Relaxed surfaces of CuGa2PO6 (C2/m)

Miller indices refer to the conventional cell with roughly a = 7.8 Å, b = 17.4 Å, c = 5.9 Å, beta = 108.8°. A slab's termination, or an adsorbate's site, needn't be the most stable one. Unless it was free, the lattice is the bulk crystal's, which may come from another functional.

A (021) slab (12 Cu, 24 Ga, 72 O and 12 P atoms), relaxed in r2SCAN with the first 42 atoms held:
120
Lattice="10.4833 0 0 3.0548 15.3292 0 0 0 28.1967" pbc="T T F"
Cu 7.879 2.414 11.756
Cu 9.406 10.079 11.756
Ga 10.447 0.748 12.216
Ga 11.974 8.412 12.216
O 11.204 6.782 12.511
O 12.731 14.447 12.511
O 9.368 2.118 12.736
O 10.895 9.782 12.736
O 5.043 3.927 13.088
O 2.074 4.772 13.139
O 6.57 11.592 13.088
O 3.601 12.437 13.139
O 1.476 0.907 13.249
O 3.003 8.571 13.249
O 10.088 4.913 13.639
P 11.398 5.697 13.57
O 11.616 12.577 13.639
P 12.926 13.362 13.57
Ga 3.495 4.029 14.038
Ga 5.022 11.693 14.038
Cu 6.577 3.622 14.098
Cu 8.104 11.286 14.098
Ga 9.659 3.215 14.158
Ga 11.186 10.879 14.158
P 1.755 1.546 14.626
O 3.065 2.33 14.558
P 3.282 9.21 14.626
O 4.593 9.995 14.558
O 11.678 6.336 14.948
O 13.205 14.001 14.948
O 0.596 2.471 15.057
O 8.111 3.316 15.108
O 2.124 10.135 15.057
O 9.638 10.98 15.108
O 3.786 5.125 15.461
O 5.313 12.79 15.461
O 1.95 0.461 15.686
O 3.477 8.125 15.686
Ga 2.707 6.495 15.981
Ga 4.234 14.16 15.981
Cu 5.275 4.829 16.441
Cu 6.802 12.493 16.441
O 3.674 4.121 7.54
O 4.854 11.769 7.626
Ga 3.994 5.817 8.013
O 2.966 7.208 7.989
O 5.059 2.17 8.282
O 9.295 9.047 8.417
Cu 12.656 15.234 8.351
O 2.542 2.18 8.525
O 6.248 9.817 8.5
Ga 5.164 13.326 8.503
O 8.078 1.086 8.579
P 3.83 3.009 8.62
O 5.68 6.035 8.63
O 6.89 13.89 8.623
O 4.056 14.738 8.583
P 5.089 10.734 8.773
O 3.79 10.016 9.055
Ga 6.442 1.395 9.27
Ga 7.827 9.138 9.345
Ga 3.244 8.286 9.422
Ga 1.818 0.831 9.524
Cu 10.693 8.815 9.482
Cu 9.358 1.687 9.777
O 8.749 15.114 9.787
O 3.932 3.722 9.998
P 5.894 6.696 10.038
O 7.143 7.541 10.036
O 5.4 11.774 9.97
P 7.391 14.477 9.982
O 4.627 7.502 10.397
O 1.781 8.52 10.438
O 3.256 0.147 10.464
O 0.533 1.445 10.629
O 6.411 2.554 10.722
O 7.857 10.309 10.8
O 7.535 13.373 11.027
O 6.075 5.566 11.057
Ga 5.319 3.912 11.263
Ga 6.842 11.698 11.28
Ga 7.838 3.21 16.917
Ga 9.362 10.995 16.933
O 8.606 9.341 17.14
O 7.146 1.534 17.17
O 6.823 4.598 17.396
O 8.27 12.354 17.475
O 3.665 13.463 17.568
O 11.425 14.761 17.733
O 2.417 6.388 17.758
O 10.053 7.406 17.8
P 7.29 0.431 18.215
O 9.28 3.134 18.227
O 7.538 7.367 18.161
P 8.787 8.212 18.159
O 10.748 11.185 18.199
Cu 5.323 13.221 18.42
O 8.986 15.123 18.41
Cu 3.988 6.093 18.714
Ga 12.863 14.077 18.673
Ga 11.437 6.622 18.775
Ga 6.854 5.77 18.851
Ga 8.239 13.512 18.927
O 10.891 4.892 19.141
P 9.592 4.174 19.423
O 0.142 0.17 19.613
O 7.791 1.017 19.573
O 9.001 8.873 19.567
P 10.851 11.899 19.576
O 6.603 13.821 19.617
Ga 9.517 1.582 19.694
O 8.433 5.091 19.696
O 12.139 12.727 19.672
O 5.386 5.86 19.78
Cu 5.08 15.003 19.846
O 9.622 12.737 19.915
O 11.715 7.7 20.208
Ga 10.687 9.091 20.184
O 9.827 3.139 20.57
O 11.007 10.787 20.657

A (021) slab (6 Cu, 12 Ga, 36 O and 6 P atoms), relaxed in r2SCAN with the first 20 atoms held:
60
Lattice="7.8153 0 0 -2.0488 10.2812 0 0 0 27.7365" pbc="T T F"
Cu 3.908 7.255 11.756
Ga 5.04 10.099 12.216
O -1.026 9.662 12.511
O 3.908 8.773 12.736
O 2.73 1.101 13.139
O 2.978 4.178 13.088
O 6.637 1.27 13.249
O 1.026 8.934 13.639
P 0 10.065 13.57
Ga 3.181 2.64 14.038
Cu 2.978 5.742 14.098
Ga 2.775 8.844 14.158
P 5.956 1.419 14.626
O 4.931 2.551 14.558
O -0.681 10.214 14.948
O 5.276 0.102 15.057
O 2.978 7.306 15.108
O 2.049 2.711 15.461
O 6.982 1.822 15.686
Ga 0.916 1.385 15.981
O 3.263 2.632 7.477
O 4.733 4.554 8.257
Ga 1.724 2.447 8.43
Cu -1.628 9.392 8.37
O 0.585 1.056 8.569
O 5.407 2.142 8.605
P 4.265 3.143 8.557
O 0.794 4.014 8.551
O 5.306 7.678 8.582
Ga 5.297 6.026 9.295
Ga 6.886 1.609 9.56
O -0.799 5.539 9.754
Cu 4.438 8.822 9.76
O 3.334 3.085 9.859
P 0.187 4.407 9.937
O -0.457 3.12 10.514
O 6.379 0.227 10.587
O 4.16 5.755 10.737
O 1.285 4.889 10.876
Ga 3.02 4.441 11.274
Cu 2.146 4.212 16.481
O 5.095 6.802 16.905
Ga 3.286 7.066 16.912
O 2.221 5.729 17.457
O 1.218 1.128 17.742
O -1.032 8.452 17.731
O -0.695 5.958 18.037
P 6.12 7.09 18.014
O 2.925 8.481 18.069
Cu 1.148 2.717 18.698
Ga 0.965 5.636 18.839
Ga -0.626 9.934 18.789
O 1.14 9.785 19.276
O 5.345 7.166 19.373
P 2.053 8.567 19.362
O 1.057 4.136 19.734
O 1.269 7.301 19.65
Ga 4.792 8.761 20.046
O -1.814 9.995 20.15
O 3.07 8.826 20.517

A (13-1) slab (12 Cu, 24 Ga, 72 O and 12 P atoms), relaxed in r2SCAN with the first 46 atoms held:
120
Lattice="11.7879 0 0 -0.5491 16.3114 0 0 0 25.8882" pbc="T T F"
O 0.336 2.626 10.856
O 0.061 10.782 10.856
Cu 6.191 4.291 10.986
Cu 5.916 12.447 10.986
O 0.257 5.955 11.116
O -0.018 14.111 11.116
O 3.092 2.958 11.715
O 2.818 11.114 11.715
Ga 8.797 5.644 12.009
Ga 8.522 13.799 12.009
Ga 1.382 2.937 12.336
O 7.555 4.337 12.252
Ga 1.107 11.093 12.336
O 7.28 12.493 12.252
O 8.019 7.227 12.485
O 7.744 15.382 12.485
P 0.054 5.71 12.627
P -0.221 13.865 12.627
O 7.925 1.475 12.795
O 7.651 9.631 12.795
O 10.26 0.584 12.937
Cu 4.416 3.003 12.944
O 9.986 8.74 12.937
Cu 4.142 11.158 12.944
O 10.36 5.421 12.951
O 10.085 13.577 12.951
O 0.907 4.53 13.094
O 0.633 12.686 13.094
P 8.779 0.296 13.261
P 8.504 8.451 13.261
O 0.539 6.934 13.403
O 0.264 15.09 13.403
O 1.278 1.668 13.636
Ga 7.451 3.068 13.552
O 1.003 9.824 13.636
Ga 7.176 11.224 13.552
Ga 0.036 0.362 13.879
Ga -0.239 8.517 13.879
O 5.74 3.047 14.173
O 5.466 11.203 14.173
O 8.575 0.05 14.772
O 8.301 8.205 14.772
Cu 2.642 1.714 14.902
Cu 2.367 9.87 14.902
O 8.496 3.379 15.032
O 8.222 11.535 15.032
O 6.503 6.247 7.921
O 2.488 8.135 7.894
O 2.04 16.291 7.884
O 6.244 14.6 8.062
Cu 9.044 15.598 8.088
O 11.324 6.983 8.401
O 0.07 1.754 8.519
O 0 9.903 8.486
O 10.848 15.201 8.5
Ga 0.883 0.151 8.694
Ga 0.729 8.227 8.656
O 11.323 4.085 8.942
O 11.123 12.21 8.885
Ga 5.222 5.921 9.042
Ga 4.883 14.101 9.042
O 1.95 3.367 9.051
Cu 7.803 5.957 9.105
O 1.739 11.63 9.126
Cu 7.558 14.124 9.146
P 3.288 0.122 9.271
P 3.141 8.294 9.291
O 4.174 1.367 9.391
P 0.484 2.988 9.362
O 4.026 9.56 9.4
P 0.301 11.111 9.359
Ga 10.949 5.762 9.623
O 3.564 15.18 9.605
O 4.836 4.255 9.716
O 3.979 7.071 9.685
O 4.604 12.431 9.691
Ga 10.707 13.78 9.66
Ga 3.524 3.026 9.94
Ga 3.301 11.15 9.957
O 2.052 0.212 10.209
O 9.228 5.706 10.237
O 1.895 8.434 10.203
O 8.969 13.755 10.238
O 11.377 0.406 15.65
O 6.663 5.727 15.685
O 11.118 8.455 15.651
O 6.506 13.949 15.679
Ga 5.257 3.011 15.931
Ga 5.033 11.135 15.949
Ga 9.639 0.381 16.229
O 3.954 1.73 16.197
O 4.579 7.09 16.204
O 3.722 9.906 16.173
Ga 9.397 8.399 16.265
O 4.445 15.293 16.283
P 8.257 3.05 16.529
O 4.532 4.6 16.488
P 8.073 11.173 16.526
O 4.384 12.794 16.497
P 5.417 5.867 16.597
P 5.27 14.039 16.617
Cu 0.999 0.037 16.742
Ga 3.675 0.06 16.846
O 6.818 2.531 16.762
Cu 0.755 8.204 16.783
Ga 3.336 8.24 16.846
O 6.608 10.794 16.837
O 9.023 10.075 16.946
O 9.223 1.951 17.004
Ga 7.829 5.934 17.232
Ga 7.675 14.01 17.194
O 8.558 4.258 17.403
O 8.488 12.407 17.369
O 8.949 15.271 17.388
O 9.022 7.178 17.487
Cu 10.753 14.875 17.8
O 1.765 15.873 17.827
O 6.07 6.026 17.994
O 2.055 7.914 17.967
O 5.969 14.182 18.004

A (110) slab (4 Cu, 8 Ga, 24 O and 4 P atoms), relaxed in r2SCAN:
40
Lattice="5.8793 0 0 -1.2354 9.3987 0 0 0 28.0269" pbc="T T F"
O 3.363 7.812 7.074
P 3.42 7.886 8.524
O 4.758 7.192 9.143
O 3.5 9.307 9.156
O 2.214 7.183 9.272
Ga 4.991 5.493 9.469
O 3.508 4.583 9.859
O 0.613 4.657 9.898
Ga 2.093 5.694 10.258
Cu 0.589 2.901 10.556
Cu 3.535 2.955 10.675
Ga 4.909 0.257 10.922
O 0.594 1.17 11.209
O 3.551 1.354 11.508
O 2.059 6.117 12.037
O 3.532 8.167 12.015
Ga 2.011 0.749 12.271
O 1.051 8.35 12.563
P 2.324 7.487 12.688
O 1.692 1.569 13.876
O 2.654 7.205 14.151
P 2.022 1.286 15.339
O 3.295 0.424 15.463
Ga 2.335 8.025 15.756
O 0.814 0.606 16.012
O 2.287 2.657 15.99
O 0.795 7.42 16.519
O 3.752 7.604 16.818
Ga -0.563 8.517 17.105
Cu 0.811 5.819 17.352
Cu 3.757 5.873 17.471
Ga 2.253 3.079 17.769
O 3.733 4.117 18.129
O 0.838 4.191 18.168
Ga 5.234 3.281 18.558
O 2.132 1.591 18.755
O 5.468 1.582 18.883
O -0.389 8.866 18.871
P 0.926 0.888 19.503
O 0.983 0.962 20.953

A (13-2) slab (8 Cu, 16 Ga, 48 O and 8 P atoms), relaxed in r2SCAN with the first 40 atoms held:
80
Lattice="10.4833 0 0 -4.8241 13.7385 0 0 0 25.4315" pbc="T T F"
O 4.465 10.469 10.519
O -0.911 4.894 10.563
O 1.873 11.782 10.588
O 2.058 4.117 10.9
O 3.412 2.013 10.994
P 2.377 7.658 11.197
Ga 2.641 0.38 11.273
Ga 4.956 5.929 11.326
O 4.527 4.156 11.417
Cu 8.038 5.526 11.409
O 1.067 6.896 11.4
Cu 0.385 12.395 11.409
Ga 0.637 5.123 11.491
Ga 2.952 10.672 11.545
P 3.217 3.394 11.62
O 2.182 9.039 11.823
O 3.535 6.935 11.918
O -1.104 13.009 12.229
O 1.129 0.583 12.298
O 6.504 6.158 12.254
O 2.938 3.264 13.133
O 0.346 4.577 13.202
O 3.221 11.428 13.177
O 6.19 10.651 13.514
O -2.94 8.547 13.608
P 0.849 0.453 13.811
Ga 6.773 6.914 13.887
Ga -1.395 12.463 13.94
Cu -1.143 5.19 14.023
O -1.825 10.689 14.031
Cu 1.687 12.06 14.023
O 5.198 13.43 14.015
Ga 4.769 11.656 14.105
Ga 1.425 3.467 14.159
P -3.135 9.928 14.234
O 0.654 1.834 14.437
O -2.816 13.468 14.532
O 7.852 5.804 14.843
O 5.26 7.117 14.912
O 0.153 12.691 14.868
O 7.887 4.526 7.953
O 0.446 12.303 7.959
O 10.014 0.652 8.132
O 4.879 9.327 8.275
O 3.464 11.387 8.335
O 5.982 11.417 8.725
Cu 6.67 5.505 8.793
Ga 1.942 12.43 8.842
Cu -0.989 12.848 8.84
O 7.552 0.403 8.906
P 4.649 10.721 8.985
Ga 4.363 7.859 9.062
Ga -4.258 13.177 9.128
P 8.972 0.766 9.297
Ga 8.714 3.871 9.326
O 5.27 6.444 9.566
O -2.575 13.47 9.625
O 2.679 7.787 9.676
O 9.001 2.193 9.885
O 4.772 13.525 10.332
O 4.953 4.061 15.1
O 5.549 1.654 15.547
O 1.817 4.115 15.806
O -3.437 9.798 15.755
O 4.455 11.141 15.866
P 5.577 3.081 16.134
Ga 1.011 13.715 16.105
Ga 3.5 4.408 16.304
P 5.077 6.864 16.446
Ga 5.362 9.727 16.369
O 6.997 3.444 16.525
Cu 0.231 4.738 16.592
Ga 7.783 5.156 16.59
Cu 3.055 12.081 16.639
O 3.743 6.168 16.707
O 6.261 6.198 17.097
O 4.846 8.258 17.156
O 4.535 3.195 17.299
O -1.204 5.283 17.473
O 1.839 13.06 17.478
